Relaxed structures from a DFT study of an O vacancy holding one H in amorphous Ga-Zn oxide (Ga:Zn = 2:1)

They can include metastable forms and reference structures, such as a clean host or a free molecule. Learned potentials proposed many of the starting structures, and made any amorphous part.

A periodic cell (Ga48HO95Zn24, charge +1), relaxed in r2SCAN:
168
Lattice="12.7984 0 0 0 12.7984 0 0 0 12.7984" pbc="T T T"
Ga 6.61 0.451 0.002
Ga 8.25 3.286 0.018
Zn 3.611 10.402 0.024
H 0.517 0.801 0.186
Ga 12.539 4.751 0.199
O 7.676 9.273 0.188
O 10.408 1.461 0.449
O 6.562 4.161 0.414
Ga 3.304 1.259 0.752
Zn 12.569 7.878 0.827
Ga 9.697 12.582 0.765
O 5.222 1.392 0.906
O 8.976 6.599 0.932
O 5.205 10.999 0.86
O 9.644 4.076 1.013
Ga 4.539 7.394 1.102
Zn 2.97 4.429 1.193
Zn 7.191 5.853 1.246
O 7.841 12.55 1.207
O 12.345 3.147 1.335
Zn 9.092 8.534 1.399
Ga 6.491 9.865 1.489
O 2.402 2.597 1.65
O 12.074 6.018 1.588
O 10.999 8.941 1.648
O 2.786 12.506 1.565
Ga 5.916 2.934 1.746
Ga 10.613 2.727 1.778
O 3.844 6.012 2.042
O 7.652 2.482 2.069
Zn 10.251 5.627 2.155
O 10.687 12.07 2.242
O 1.101 7.813 2.307
O 5.591 8.419 2.267
Zn 4.129 11.515 2.449
Ga 11.585 10.51 2.49
O 0.618 10.724 2.615
Ga 0.868 2.712 2.696
O 4.753 3.688 2.932
O 7.54 10.453 2.896
Zn 1.394 12.509 2.855
Ga 7.224 12.265 2.955
O 6.696 5.796 3.067
O 3.414 9.823 3.149
Ga 0.485 6.26 3.184
Ga 1.634 9.29 3.213
O 0.205 1.099 3.304
O 0.662 4.395 3.398
O 10.242 2.249 3.47
O 8.695 8.073 3.467
O 5.455 12.393 3.488
Ga 4.91 5.636 3.571
Ga 8.404 2.325 3.748
Zn 10.616 8.176 3.697
Zn 11.157 0.537 3.758
O 9.604 5.372 3.963
Ga 4.782 8.884 3.972
O 8.19 0.476 4.073
Ga 8.048 6.377 4.143
O 11.135 9.931 4.191
O 11.867 6.914 4.262
Ga 4.057 3.18 4.617
O 4.525 7.228 4.639
Zn 7.709 9.373 4.637
O 2.265 2.899 4.704
O 1.618 6.213 4.767
O 2.711 12.51 4.766
Ga 4.56 0.037 5.025
O 7.694 3.368 5.017
O 1.537 9.206 5.052
O 5.856 9.816 5.112
O 5.105 1.806 5.202
Ga 1.166 4.418 5.298
O 4.524 4.84 5.272
Ga 10.942 5.664 5.259
O 10.602 12.347 5.485
O 7.427 6.958 5.716
Zn 8.604 12.442 5.738
Zn 1.853 1.241 5.763
Ga 11.374 10.604 5.84
Zn 1.991 10.972 5.777
O 12.123 4.455 5.855
Ga 1.5 7.623 5.938
Ga 6.712 2.416 6.164
O 0.117 1.698 6.291
Ga 4.313 6.39 6.325
O 7.961 10.681 6.448
O 0.138 11.422 6.398
O 10.163 6.654 6.641
Ga 11.69 0.466 6.739
O 4.976 12.246 6.691
O 7.642 0.94 6.84
Ga 5.976 10.695 6.826
O 1.78 4.458 7.113
O 2.85 7.14 7.133
O 10.641 9.566 7.121
O 10.429 1.804 7.184
Zn 11.727 3.217 7.235
Ga 8.372 6.525 7.186
O 0.214 7.376 7.248
O 2.891 1.632 7.423
Ga 11.309 7.917 7.52
O 5.769 2.979 7.593
O 4.986 9.287 7.741
O 2.279 10.64 7.658
Zn 4.723 1.291 7.806
O 5.467 6.351 7.783
Ga 8.954 1.29 8.081
Ga 2.076 3.03 8.212
Zn 1.468 6.091 8.158
O 8.066 5.132 8.329
O 7.896 7.98 8.316
Ga 8.44 10.858 8.317
Ga 0.61 11.249 8.335
O 11.95 12.536 8.437
Zn 6.103 4.631 8.495
Ga 6.022 7.945 8.525
O 6.627 11.169 8.615
Ga 3.541 9.941 8.718
O 9.247 12.423 8.823
O 0.29 2.72 8.882
O 10.898 4.324 8.935
O 8.499 2.485 9.338
O 10.88 7.575 9.285
Ga 0.014 0.993 9.488
Ga 9.157 4.184 9.471
O 1.487 12.704 9.496
O 0.073 10.063 9.589
O 5.347 1.101 9.706
Ga 9.219 8.211 9.667
O 2.758 3.511 9.857
O 0.805 5.555 9.944
O 2.73 8.761 9.939
O 8.901 9.983 9.895
Ga 5.733 12.089 9.905
Ga 12.345 4.111 9.993
O 4.052 11.31 9.951
Zn 6.832 2.31 10.225
O 5.836 4.002 10.337
O 5.656 8.194 10.321
Zn 10.422 12.266 10.347
Zn 12.263 7.079 10.577
O 11.596 0.917 10.812
Zn 4.102 2.442 10.754
Ga 2.653 12.282 10.805
O 3.812 6.011 10.947
Ga 3.935 7.809 10.942
Ga 1.183 9.522 10.883
Ga 2.363 4.845 11.114
O 8.689 7.278 11.124
O 8.796 4.43 11.319
O 6.658 11.954 11.475
O 12.446 3.372 11.642
Zn 8.177 10.705 11.605
O 3.249 0.935 11.73
Zn 6.967 7.878 11.717
Ga 5.28 4.926 11.824
O 11.383 5.816 11.807
O 0.349 8.222 11.842
O 2.059 10.867 11.858
O 7.558 1.812 11.991
Ga 9.583 5.941 12.049
O 9.815 11.59 12.059
O 3.892 3.794 12.334
Ga 12.16 1.666 12.42
O 5.855 6.593 12.743
O 3.737 8.465 12.671
O 1.537 5.134 12.753

A periodic cell (Ga48HO95Zn24, charge +1), relaxed in HSE06:
168
Lattice="12.7984 0 0 0 12.7984 0 0 0 12.7984" pbc="T T T"
Ga 6.64 0.489 0.028
Zn 3.604 10.361 0.026
H 0.523 0.829 0.202
Ga 12.528 4.75 0.186
O 7.665 9.265 0.195
O 10.41 1.435 0.447
O 6.574 4.158 0.41
Ga 3.307 1.253 0.779
Zn 12.583 7.878 0.827
Ga 9.698 12.567 0.786
O 5.225 1.404 0.9
O 8.978 6.588 0.901
O 5.189 10.95 0.872
O 9.62 4.058 0.993
Ga 4.544 7.377 1.1
Zn 2.967 4.422 1.17
Zn 7.193 5.845 1.24
O 7.843 12.541 1.229
O 12.307 3.157 1.332
Zn 9.111 8.527 1.374
Ga 6.486 9.841 1.505
O 2.396 2.599 1.647
O 12.081 6.013 1.577
O 11.02 8.957 1.626
O 2.799 12.518 1.603
Ga 5.93 2.937 1.747
Ga 10.574 2.71 1.762
O 3.853 5.995 2.032
O 7.638 2.454 2.092
Zn 10.252 5.612 2.122
O 10.701 12.062 2.246
O 1.105 7.811 2.319
O 5.58 8.399 2.273
Ga 11.613 10.512 2.474
Zn 4.141 11.503 2.451
O 0.639 10.722 2.615
Ga 0.841 2.714 2.656
O 4.768 3.684 2.934
O 7.507 10.424 2.925
Zn 1.408 12.511 2.891
Ga 7.223 12.234 2.977
O 6.705 5.798 3.068
Ga 0.488 6.252 3.179
Ga 1.639 9.287 3.223
O 3.416 9.815 3.161
O 0.208 1.111 3.298
O 0.705 4.393 3.374
O 8.732 8.062 3.395
O 10.224 2.23 3.452
O 5.454 12.389 3.498
Ga 4.916 5.628 3.559
Zn 10.643 8.195 3.68
Zn 11.162 0.539 3.759
Ga 8.392 2.291 3.756
O 9.611 5.365 3.942
Ga 4.777 8.88 3.978
O 8.19 0.445 4.089
Ga 8.08 6.391 4.096
O 11.861 6.897 4.24
O 11.19 9.934 4.175
Ga 4.07 3.183 4.614
O 4.531 7.219 4.628
O 2.286 2.908 4.732
Zn 7.671 9.252 4.668
O 1.609 6.205 4.769
O 2.71 12.508 4.784
Ga 4.557 0.044 5.024
O 7.705 3.34 5.028
O 1.556 9.196 5.059
O 5.844 9.796 5.137
O 5.105 1.808 5.207
Ga 10.947 5.65 5.238
Ga 1.172 4.409 5.286
O 4.535 4.842 5.263
O 10.618 12.334 5.493
O 7.535 7.123 5.647
Zn 1.86 1.255 5.776
O 12.124 4.431 5.814
Ga 11.402 10.595 5.829
Zn 2.002 10.961 5.802
Zn 8.615 12.425 5.758
Ga 1.506 7.612 5.937
Ga 6.718 2.4 6.171
O 0.113 1.677 6.3
Ga 4.309 6.388 6.305
O 0.151 11.409 6.416
O 7.933 10.704 6.525
O 10.183 6.627 6.632
O 4.974 12.258 6.685
Ga 11.689 0.452 6.752
O 7.662 0.941 6.85
Ga 5.97 10.714 6.84
O 1.755 4.442 7.114
O 2.855 7.121 7.125
O 10.67 9.523 7.064
O 10.438 1.791 7.201
Zn 11.736 3.206 7.211
Ga 8.386 6.574 7.151
O 0.223 7.362 7.242
O 2.881 1.63 7.448
Ga 11.32 7.895 7.503
O 5.779 2.973 7.596
O 5.509 6.375 7.719
O 2.296 10.66 7.685
Zn 4.716 1.303 7.816
O 4.996 9.318 7.778
Ga 8.958 1.309 8.094
Zn 1.459 6.075 8.144
Ga 2.061 3.027 8.219
O 8.085 5.151 8.252
O 7.894 7.982 8.314
Ga 0.615 11.245 8.346
Ga 8.365 10.936 8.378
O 11.952 12.524 8.441
Zn 6.125 4.65 8.459
Ga 6.023 7.951 8.518
O 6.568 11.241 8.657
Ga 3.551 9.97 8.752
O 0.285 2.706 8.894
O 10.901 4.325 8.922
O 9.233 12.46 8.873
O 8.476 2.526 9.314
O 10.873 7.601 9.271
Ga 9.152 4.213 9.422
Ga 0.005 0.981 9.488
O 1.473 12.695 9.521
Ga 9.219 8.248 9.648
O 0.088 10.055 9.592
O 5.306 1.138 9.746
O 2.747 3.515 9.858
O 0.793 5.544 9.937
O 8.852 10.002 9.902
Ga 12.335 4.101 9.987
O 2.743 8.776 9.955
O 4.03 11.323 10.01
Ga 5.69 12.132 9.967
Zn 6.808 2.352 10.211
O 5.904 4.085 10.318
O 5.653 8.166 10.313
Zn 10.411 12.27 10.388
Zn 12.252 7.083 10.568
O 11.611 0.898 10.825
Zn 4.035 2.415 10.787
Ga 2.609 12.273 10.848
O 3.796 6.008 10.938
Ga 3.936 7.798 10.938
Ga 1.184 9.514 10.891
Ga 2.346 4.857 11.092
O 8.7 7.311 11.106
O 8.81 4.463 11.276
O 6.642 11.986 11.512
O 12.412 3.373 11.638
Zn 8.149 10.715 11.634
Zn 6.969 7.869 11.711
O 3.197 0.923 11.767
Ga 5.279 4.932 11.801
O 11.38 5.825 11.802
O 0.35 8.213 11.835
O 2.038 10.85 11.888
O 7.565 1.832 11.976
Ga 9.585 5.969 12.014
O 9.801 11.573 12.085
O 3.914 3.79 12.319
Ga 12.151 1.67 12.422
Ga 8.248 3.326 12.748
O 1.529 5.106 12.732
O 5.854 6.584 12.736
O 3.734 8.432 12.668

A periodic cell (Ga48O96Zn24), relaxed in r2SCAN:
168
Lattice="12.7984 0 0 0 12.7984 0 0 0 12.7984" pbc="T T T"
Ga 6.649 0.455 -0.001
Ga 8.313 3.292 0.028
Ga 12.518 4.819 0.18
O 7.713 9.271 0.151
O 6.623 4.18 0.389
O 10.371 1.456 0.5
O 5.283 11.04 0.717
Zn 12.558 7.879 0.827
Ga 9.715 12.547 0.796
Ga 3.405 1.339 0.851
O 8.976 6.611 0.924
O 5.315 1.405 0.976
O 9.737 4.067 1.01
Ga 4.544 7.456 1.034
Zn 3.003 4.471 1.136
O 12.392 3.072 1.227
Zn 7.183 5.892 1.21
O 7.865 12.555 1.215
Zn 9.1 8.543 1.42
Ga 6.514 9.894 1.431
O 12.088 6.001 1.624
O 2.442 2.677 1.678
Ga 5.987 2.981 1.738
O 11.008 8.957 1.679
O 2.78 12.653 1.686
Ga 10.683 2.724 1.827
O 3.853 6.065 1.98
O 7.728 2.535 2.054
Zn 10.244 5.633 2.141
O 5.604 8.458 2.215
Zn 4.079 11.41 2.204
O 1.08 7.815 2.333
O 10.698 12.073 2.284
Ga 11.613 10.521 2.531
Ga 0.879 2.71 2.658
O 0.637 10.747 2.662
O 4.78 3.725 2.888
O 7.57 10.448 2.853
Ga 7.185 12.252 2.943
O 6.699 5.826 3.032
Zn 1.452 12.507 3.018
O 3.419 9.818 3.128
Ga 0.478 6.243 3.195
Ga 1.646 9.297 3.217
O 0.204 1.115 3.286
O 0.577 4.359 3.408
O 5.394 12.266 3.398
O 10.272 2.24 3.504
Ga 4.908 5.658 3.518
O 8.715 8.079 3.49
Ga 8.428 2.312 3.744
Zn 10.634 8.191 3.734
Zn 11.21 0.544 3.851
O 9.604 5.365 3.948
Ga 4.798 8.897 3.931
O 8.159 0.467 4.058
Ga 8.049 6.373 4.128
O 11.187 9.934 4.237
O 11.871 6.907 4.282
Ga 4.053 3.179 4.557
O 4.523 7.237 4.596
Zn 7.735 9.416 4.62
O 2.263 2.889 4.689
O 1.621 6.171 4.756
O 2.658 12.481 4.795
Ga 4.526 12.793 4.921
O 7.676 3.352 4.991
O 5.098 1.77 5.068
O 1.562 9.205 5.068
O 5.872 9.798 5.086
O 4.512 4.841 5.213
Ga 10.94 5.641 5.25
Ga 1.148 4.38 5.298
O 10.637 12.34 5.547
O 7.4 6.879 5.707
Zn 8.635 12.444 5.725
Zn 1.833 1.238 5.774
O 12.11 4.432 5.861
Ga 1.504 7.6 5.913
Ga 11.414 10.604 5.897
Zn 1.999 10.945 5.878
Ga 6.666 2.378 6.102
O 0.082 1.652 6.291
Ga 4.327 6.378 6.277
O 7.96 10.672 6.399
O 0.155 11.424 6.526
O 10.162 6.644 6.618
O 4.965 12.248 6.603
O 7.624 0.935 6.791
Ga 5.954 10.695 6.79
Ga 11.71 0.419 6.898
O 1.748 4.402 7.123
O 2.856 7.101 7.095
O 10.624 9.533 7.112
O 10.411 1.768 7.188
Zn 11.713 3.164 7.214
Ga 8.378 6.492 7.163
O 0.217 7.352 7.222
O 2.884 1.609 7.402
O 5.7 2.957 7.51
Ga 11.315 7.895 7.501
O 5.466 6.318 7.736
O 4.995 9.271 7.711
O 2.377 10.71 7.748
Zn 4.708 1.238 7.783
Ga 8.909 1.3 8.057
Zn 1.484 6.069 8.123
Ga 2.035 2.96 8.228
O 8.062 5.126 8.322
O 7.911 7.974 8.258
Ga 8.409 10.847 8.276
Zn 6.112 4.584 8.439
Ga 6.035 7.915 8.457
O 6.609 11.225 8.547
Ga 0.715 11.32 8.486
O 11.975 12.526 8.614
O 9.223 12.411 8.733
O 10.865 4.367 8.843
Ga 3.603 9.93 8.805
O 0.274 2.677 8.92
O 8.395 2.508 9.274
O 10.886 7.58 9.271
Ga 9.151 4.158 9.457
Ga 9.213 8.209 9.623
O 0.153 10.038 9.635
O 1.548 12.74 9.573
O 5.309 1.064 9.691
Ga 12.774 0.997 9.779
O 2.743 3.444 9.876
Ga 12.324 4.138 9.873
O 0.803 5.561 9.906
O 2.722 8.686 9.92
O 8.858 9.973 9.858
Ga 5.721 12.054 9.925
O 4.285 10.962 10.211
Zn 6.781 2.294 10.252
O 5.896 4.031 10.298
O 5.677 8.089 10.254
Zn 10.314 12.425 10.315
O 11.078 1.371 10.532
Zn 12.284 7.163 10.569
Zn 4.015 2.31 10.783
O 3.8 5.947 10.941
Ga 3.955 7.737 10.883
Ga 1.262 9.527 10.943
Ga 2.326 4.825 11.057
O 8.67 7.275 11.075
O 8.885 4.423 11.318
O 6.775 12.016 11.425
Ga 1.948 12.588 11.378
O 12.22 3.584 11.585
Zn 8.235 10.709 11.584
Zn 6.96 7.879 11.682
O 0.482 0.838 11.779
Ga 5.296 4.887 11.792
O 3.386 0.823 11.878
O 11.391 6.053 11.912
O 0.423 8.208 11.872
O 7.582 1.837 11.992
Ga 9.592 5.988 12.023
O 2.07 10.855 11.964
O 9.865 11.632 12.035
Zn 4.005 10.508 12.143
Ga 11.827 1.868 12.179
O 3.958 3.721 12.346
O 3.856 8.537 12.55
O 1.535 5.096 12.707
O 5.853 6.586 12.704

A periodic cell (Ga48HO95Zn24, net moment 1 μB), relaxed in r2SCAN:
168
Lattice="12.7984 0 0 0 12.7984 0 0 0 12.7984" pbc="T T T"
Ga 6.659 0.519 0.017
Ga 8.282 3.322 0.044
Ga 12.58 4.741 0.134
O 7.708 9.237 0.11
O 6.616 4.225 0.419
O 10.495 1.385 0.454
O 5.307 11.022 0.692
O 9.039 6.555 0.834
Zn 12.622 7.896 0.82
Ga 9.734 12.535 0.918
Ga 3.524 1.409 1.021
O 9.789 4.027 0.968
Ga 4.546 7.498 1.033
O 5.394 1.466 1.105
O 12.414 3.097 1.176
Zn 3.041 4.586 1.169
Zn 7.199 5.969 1.196
Zn 9.139 8.503 1.316
O 7.882 12.667 1.251
Ga 6.544 9.872 1.415
O 12.111 6.014 1.53
O 2.509 2.782 1.686
O 11.069 8.963 1.655
O 2.807 12.688 1.746
Ga 10.702 2.674 1.789
Ga 6.054 3.072 1.828
Ga 11.917 10.698 1.764
O 3.876 6.126 2.031
O 7.798 2.623 2.082
Zn 10.268 5.615 2.11
O 5.665 8.432 2.204
Zn 4.107 11.402 2.172
O 1.163 7.804 2.283
O 10.75 12.021 2.372
Ga 0.927 2.749 2.615
O 0.258 1.084 2.822
O 7.577 10.5 2.794
O 0.611 10.703 2.929
Ga 7.153 12.277 2.943
O 4.798 3.739 2.965
O 6.722 5.753 3.018
Ga 0.468 6.274 3.145
O 3.529 9.791 3.072
Zn 1.492 12.47 3.106
O 8.697 7.977 3.209
Ga 1.758 9.261 3.196
O 0.546 4.376 3.393
O 5.361 12.288 3.409
O 10.314 2.164 3.467
Ga 4.942 5.69 3.553
Zn 10.681 8.373 3.558
Ga 8.485 2.318 3.765
Zn 11.48 0.576 3.878
O 9.649 5.357 3.931
Ga 8.092 6.408 4.045
Ga 4.942 8.939 3.953
O 8.037 0.521 4.106
O 11.873 7.027 4.199
Zn 8.067 9.521 4.537
Ga 4.056 3.202 4.623
O 4.585 7.28 4.613
O 10.064 9.753 4.65
O 2.245 2.907 4.719
O 1.567 6.199 4.749
O 2.647 12.45 4.858
O 7.716 3.329 5.033
O 1.852 9.121 5.026
Ga 4.526 12.764 4.955
O 6.076 9.811 5.077
O 5.049 1.766 5.197
O 4.479 4.883 5.249
Ga 10.956 5.776 5.2
Ga 1.125 4.423 5.269
O 12.714 1.192 5.475
O 7.485 6.905 5.646
O 10.522 12.316 5.675
Zn 8.552 12.469 5.723
Zn 1.782 1.248 5.782
Zn 1.9 10.877 5.814
O 12.068 4.485 5.856
Ga 1.471 7.616 5.922
Ga 10.964 10.509 5.99
Ga 6.717 2.388 6.173
Ga 4.312 6.449 6.279
O 12.758 10.643 6.416
O 8.027 10.741 6.482
O 10.203 6.699 6.649
O 5.011 12.231 6.635
Ga 11.612 0.574 6.736
Ga 6.091 10.708 6.808
O 7.692 0.968 6.899
O 1.776 4.52 7.065
Ga 8.383 6.527 7.138
O 2.835 7.149 7.115
Zn 11.427 3.529 7.337
O 0.19 7.5 7.261
O 2.753 1.623 7.437
O 10.491 1.88 7.357
O 5.688 2.972 7.547
Ga 11.259 7.966 7.588
O 10.414 9.644 7.554
Zn 4.663 1.247 7.678
O 5.486 6.4 7.706
O 4.991 9.359 7.716
O 2.278 10.793 7.757
O 12.565 12.693 8.143
Ga 8.976 1.234 8.179
Ga 2.042 3.122 8.178
O 8.077 5.069 8.196
Zn 1.495 6.158 8.165
Ga 0.461 10.946 8.188
O 7.916 7.966 8.299
Ga 8.635 10.789 8.296
Zn 6.083 4.662 8.399
Ga 6.03 7.99 8.467
O 6.777 11.223 8.598
O 0.207 2.793 8.701
Ga 3.57 10.022 8.781
O 9.537 12.365 8.781
O 10.781 4.373 9.007
O 8.38 2.433 9.366
O 10.916 7.561 9.351
Ga 0.166 1.073 9.467
Ga 9.001 4.15 9.489
O 5.223 1.016 9.621
Ga 9.238 8.221 9.663
O 2.769 3.39 9.845
O 0.021 10.379 9.824
Ga 12.325 4.176 9.944
O 0.8 5.557 9.864
O 2.646 8.804 9.923
Ga 5.786 12.036 9.892
O 8.912 9.979 9.972
O 1.744 0.554 10.163
Zn 6.621 2.342 10.228
O 4.288 11.014 10.188
O 6.12 4.216 10.279
O 5.632 8.172 10.252
Zn 3.482 1.674 10.397
Zn 10.449 12.154 10.483
Zn 12.36 7.058 10.573
O 11.647 0.842 10.714
O 3.82 5.987 10.764
Ga 3.893 7.776 10.85
O 8.669 7.204 11.044
Ga 1.201 9.614 10.971
Ga 2.534 4.703 11.16
O 8.861 4.391 11.33
O 6.771 12.075 11.442
O 12.577 3.316 11.518
Zn 6.957 7.861 11.63
Zn 8.18 10.727 11.635
O 11.438 5.725 11.713
Ga 5.346 4.924 11.753
O 0.368 8.24 11.826
Ga 1.842 12.659 11.867
O 7.509 1.905 11.974
Ga 9.637 5.926 11.97
O 3.424 0.782 12.105
Zn 4.027 10.525 12.106
O 2.04 10.866 12.065
O 9.842 11.549 12.186
Ga 12.085 1.712 12.306
O 3.927 3.912 12.34
O 3.809 8.547 12.535
H 0.6 0.663 12.742
O 1.559 5.152 12.685
O 5.84 6.619 12.69

A periodic cell (Ga48HO95Zn24, net moment 1 μB), relaxed in HSE06:
168
Lattice="12.7984 0 0 0 12.7984 0 0 0 12.7984" pbc="T T T"
Ga 6.767 0.636 0.063
Ga 12.575 4.756 0.111
O 7.711 9.251 0.116
O 6.648 4.243 0.39
O 10.525 1.347 0.468
O 9.064 6.595 0.683
O 5.295 10.935 0.742
Zn 12.643 7.917 0.85
O 9.733 4.028 0.869
Ga 4.592 7.486 1.009
Ga 9.754 12.526 0.974
Ga 3.582 1.417 1.051
O 5.447 1.537 1.071
Zn 3.055 4.595 1.091
Zn 7.237 6.002 1.131
O 12.342 3.13 1.16
Zn 9.204 8.528 1.239
O 7.908 12.67 1.307
Ga 6.571 9.839 1.448
O 12.115 6.032 1.498
O 2.537 2.804 1.632
Ga 10.588 2.695 1.742
O 11.11 9 1.69
Ga 11.977 10.724 1.742
Ga 6.143 3.112 1.846
O 2.93 12.728 1.853
Zn 10.25 5.644 1.977
O 3.923 6.101 1.976
O 7.821 2.589 2.18
O 5.68 8.399 2.214
Zn 4.172 11.385 2.238
O 1.183 7.809 2.302
O 10.792 12.017 2.414
Ga 0.931 2.792 2.502
O 0.357 1.117 2.753
O 7.577 10.45 2.848
O 4.823 3.725 2.949
O 0.661 10.712 2.906
O 6.747 5.727 2.96
Ga 7.202 12.232 3.003
Ga 0.471 6.28 3.129
O 8.759 7.92 3.077
O 3.545 9.775 3.125
Zn 1.538 12.473 3.111
Ga 1.774 9.263 3.217
O 0.627 4.398 3.324
O 10.329 2.167 3.439
Ga 4.962 5.658 3.505
O 5.416 12.279 3.469
Zn 10.681 8.396 3.586
Zn 11.562 0.627 3.726
Ga 8.504 2.267 3.834
O 9.659 5.295 3.815
Ga 8.143 6.383 3.938
Ga 4.96 8.911 3.958
O 8.129 0.446 4.16
O 11.853 6.976 4.173
Ga 4.051 3.186 4.593
O 4.619 7.24 4.577
Zn 8.012 9.305 4.604
O 2.242 2.879 4.721
O 1.586 6.189 4.724
O 9.963 9.574 4.853
O 2.624 12.406 4.881
O 1.785 9.115 5.046
Ga 4.491 12.769 4.957
O 7.755 3.284 5.106
Ga 10.958 5.658 5.099
O 6.064 9.769 5.123
O 5.039 1.762 5.18
Ga 1.157 4.414 5.222
O 4.492 4.861 5.213
O 12.658 0.834 5.385
O 7.65 7.115 5.498
Zn 1.72 1.215 5.732
O 12.093 4.374 5.746
Zn 8.466 12.389 5.813
Ga 1.51 7.575 5.916
Zn 1.796 10.854 5.869
Ga 6.677 2.369 6.191
Ga 4.336 6.42 6.233
O 10.327 12.044 6.154
Ga 10.822 10.278 6.263
O 10.224 6.469 6.618
O 12.654 10.496 6.563
O 4.956 12.244 6.633
Ga 11.569 0.414 6.74
O 7.894 10.747 6.727
Ga 5.985 10.71 6.84
O 7.665 0.978 6.941
O 1.781 4.481 7.03
Ga 8.375 6.585 7.052
O 2.887 7.119 7.087
O 10.54 1.843 7.279
Zn 11.484 3.492 7.299
O 0.264 7.32 7.251
O 2.694 1.589 7.396
O 5.639 2.961 7.551
O 5.549 6.417 7.617
Ga 11.335 7.605 7.615
Zn 4.602 1.234 7.716
O 10.411 9.207 7.721
O 4.958 9.379 7.774
O 2.249 10.794 7.799
Ga 8.998 1.347 8.136
O 8.058 5.094 8.056
Ga 2.033 3.091 8.152
Zn 1.586 6.088 8.155
O 12.589 12.683 8.168
O 7.899 7.956 8.251
Ga 0.441 10.92 8.264
Zn 6.09 4.669 8.354
Ga 6.038 7.99 8.448
Ga 8.279 11.13 8.517
O 0.204 2.794 8.694
O 6.492 11.41 8.712
Ga 3.551 10.064 8.841
O 10.823 4.367 8.941
O 9.376 12.538 8.967
O 8.385 2.56 9.295
Ga 9.023 4.263 9.36
O 10.954 7.371 9.396
Ga 9.386 8.436 9.404
Ga 0.161 1.083 9.473
O 5.144 1.126 9.694
O 2.759 3.449 9.794
Ga 12.326 4.188 9.943
O 0.857 5.533 9.872
O 8.793 10.089 9.943
O 0.024 10.396 9.91
O 2.638 8.831 9.961
Ga 5.605 12.163 10.085
O 1.741 0.628 10.198
Zn 6.633 2.394 10.163
O 6.139 4.273 10.248
O 5.634 8.182 10.227
O 4.171 11.055 10.297
Zn 3.46 1.827 10.531
Zn 12.441 7.06 10.596
Zn 10.374 12.282 10.592
O 11.665 0.873 10.741
O 3.811 6.027 10.724
Ga 3.91 7.807 10.848
O 8.793 7.471 10.913
Ga 1.208 9.635 11.035
Ga 2.49 4.772 11.095
O 8.848 4.593 11.18
O 12.591 3.322 11.507
Zn 7.04 7.895 11.535
O 6.727 12.151 11.533
Ga 5.325 4.975 11.693
O 11.461 5.709 11.667
Zn 8.133 10.759 11.678
Ga 9.679 6.127 11.769
O 7.598 1.962 11.912
O 0.401 8.241 11.863
Ga 1.841 12.68 11.86
O 3.41 0.791 12.147
O 1.995 10.897 12.148
O 3.918 3.938 12.244
Zn 3.969 10.499 12.208
O 9.81 11.543 12.243
Ga 12.11 1.734 12.334
O 3.792 8.519 12.548
Ga 8.294 3.483 12.614
O 5.88 6.648 12.621
O 1.553 5.162 12.658
H 0.616 0.689 12.782
